Relaxed crystal structures

KIr3O6 (P-31m), relaxed in r2SCAN:
{"group": "P-31m", "cell": {"a": 5.415, "c": 6.367}, "sites": [["K", "1b", 0, 0, 0.5], ["Ir", "1a", 0, 0, 0], ["Ir", "2c", "1/3", "2/3", 0], ["O", "6k", 0.3337, 0, 0.1457]]}

WIr4Pb (I4/mmm), relaxed in r2SCAN:
{"group": "I4/mmm", "cell": {"a": 3.885, "c": 28.547}, "sites": [["Ir", "4c", 0, 0.5, 0], ["W", "4e", 0, 0, 0.069], ["Ir", "4e", 0, 0, 0.432], ["Ir", "8g", 0, 0.5, 0.131], ["Pb", "4e", 0, 0, 0.2062]]}

WIr4Bi (I4/mmm), relaxed in r2SCAN:
{"group": "I4/mmm", "cell": {"a": 3.897, "c": 28.62}, "sites": [["Ir", "4c", 0, 0.5, 0], ["W", "4e", 0, 0, 0.0686], ["Ir", "4e", 0, 0, 0.4322], ["Ir", "8g", 0, 0.5, 0.1305], ["Bi", "4e", 0, 0, 0.2025]]}

WIr4Tl (I4/mmm), relaxed in r2SCAN:
{"group": "I4/mmm", "cell": {"a": 3.889, "c": 27.803}, "sites": [["Ir", "4c", 0, 0.5, 0], ["W", "4e", 0, 0, 0.0715], ["Ir", "4e", 0, 0, 0.4306], ["Ir", "8g", 0, 0.5, 0.1343], ["Tl", "4e", 0, 0, 0.212]]}

W2Ir7Tl (I4/mmm), relaxed in r2SCAN:
{"group": "I4/mmm", "cell": {"a": 3.879, "c": 43.655}, "sites": [["Ir", "4c", 0, 0.5, 0], ["W", "4e", 0, 0, 0.045], ["Ir", "4e", 0, 0, 0.4561], ["Ir", "8g", 0, 0.5, 0.0877], ["W", "4e", 0, 0, 0.1354], ["Ir", "4e", 0, 0, 0.3676], ["Ir", "8g", 0, 0.5, 0.1743], ["Tl", "4e", 0, 0, 0.2248]]}

WIr8Pb (I4/mmm), relaxed in r2SCAN:
{"group": "I4/mmm", "cell": {"a": 3.868, "c": 44.024}, "sites": [["Ir", "4c", 0, 0.5, 0], ["Ir", "4e", 0, 0, 0.0423], ["Ir", "4e", 0, 0, 0.4562], ["Ir", "8g", 0, 0.5, 0.0878], ["W", "4e", 0, 0, 0.1308], ["Ir", "4e", 0, 0, 0.3684], ["Ir", "8g", 0, 0.5, 0.1725], ["Pb", "4e", 0, 0, 0.2207]]}

WIr8Tl (I4/mmm), relaxed in r2SCAN:
{"group": "I4/mmm", "cell": {"a": 3.864, "c": 43.513}, "sites": [["Ir", "4c", 0, 0.5, 0], ["Ir", "4e", 0, 0, 0.0428], ["Ir", "4e", 0, 0, 0.4556], ["Ir", "8g", 0, 0.5, 0.0888], ["W", "4e", 0, 0, 0.1332], ["Ir", "4e", 0, 0, 0.3671], ["Ir", "8g", 0, 0.5, 0.1745], ["Tl", "4e", 0, 0, 0.2248]]}

WIr8Tl (Cmmm), relaxed in r2SCAN:
{"group": "Cmmm", "cell": {"a": 44.034, "b": 3.866, "c": 3.862}, "sites": [["Ir", "2b", 0.5, 0, 0], ["Ir", "2d", 0, 0, 0.5], ["Ir", "4g", 0.0423, 0, 0], ["Ir", "4h", 0.5438, 0, 0.5], ["Ir", "4h", 0.0877, 0, 0.5], ["Ir", "4g", 0.5877, 0, 0], ["W", "4g", 0.1317, 0, 0], ["Ir", "4h", 0.6312, 0, 0.5], ["Ir", "4h", 0.1725, 0, 0.5], ["Ir", "4g", 0.6725, 0, 0], ["Tl", "4g", 0.2215, 0, 0]]}

WIr8Hg (I4/mmm), relaxed in r2SCAN:
{"group": "I4/mmm", "cell": {"a": 3.892, "c": 39.56}, "sites": [["Ir", "4c", 0, 0.5, 0], ["Ir", "4e", 0, 0, 0.0471], ["Ir", "4e", 0, 0, 0.4516], ["Ir", "8g", 0, 0.5, 0.0968], ["W", "4e", 0, 0, 0.1471], ["Ir", "4e", 0, 0, 0.3556], ["Ir", "8g", 0, 0.5, 0.1907], ["Hg", "4e", 0, 0, 0.2553]]}

WIr8Tl (I4/mmm), relaxed in r2SCAN:
{"group": "I4/mmm", "cell": {"a": 3.87, "c": 42.742}, "sites": [["Ir", "4c", 0, 0.5, 0], ["Ir", "4e", 0, 0, 0.0437], ["Ir", "4e", 0, 0, 0.4548], ["Ir", "8g", 0, 0.5, 0.0901], ["W", "4e", 0, 0, 0.1364], ["Ir", "4e", 0, 0, 0.3655], ["Ir", "8g", 0, 0.5, 0.1773], ["Tl", "4e", 0, 0, 0.2717]]}

WIr8Tl (Cmmm), relaxed in r2SCAN:
{"group": "Cmmm", "cell": {"a": 3.87, "b": 43.42, "c": 3.869}, "sites": [["W", "4i", 0, 0.3655, 0], ["Ir", "2a", 0, 0, 0], ["Ir", "2c", 0.5, 0, 0.5], ["Ir", "4i", 0, 0.0885, 0], ["Ir", "4i", 0, 0.1746, 0], ["Ir", "4i", 0, 0.457, 0], ["Ir", "4j", 0, 0.0444, 0.5], ["Ir", "4j", 0, 0.1323, 0.5], ["Ir", "4j", 0, 0.3255, 0.5], ["Ir", "4j", 0, 0.4114, 0.5], ["Tl", "4j", 0, 0.2234, 0.5]]}

WIr8Tl (Cmcm), relaxed in r2SCAN:
{"group": "Cmcm", "cell": {"a": 3.866, "b": 85.81, "c": 3.865}, "sites": [["Ir", "4c", 0, 0.0105, 0.25], ["Ir", "4c", 0, 0.4887, 0.25], ["Ir", "4c", 0, 0.9661, 0.25], ["Ir", "4c", 0, 0.534, 0.25], ["W", "4c", 0, 0.0561, 0.25], ["Ir", "4c", 0, 0.4439, 0.25], ["Ir", "4c", 0, 0.9218, 0.25], ["Ir", "4c", 0, 0.5781, 0.25], ["Ir", "4c", 0, 0.1016, 0.25], ["Ir", "4c", 0, 0.3992, 0.25], ["Ir", "4c", 0, 0.8772, 0.25], ["Ir", "4c", 0, 0.6234, 0.25], ["Ir", "4c", 0, 0.1457, 0.25], ["Ir", "4c", 0, 0.3542, 0.25], ["W", "4c", 0, 0.8306, 0.25], ["Ir", "4c", 0, 0.6679, 0.25], ["Ir", "4c", 0, 0.1894, 0.25], ["Ir", "4c", 0, 0.3106, 0.25], ["Tl", "4c", 0, 0.7143, 0.25], ["Tl", "4c", 0, 0.7648, 0.25]]}
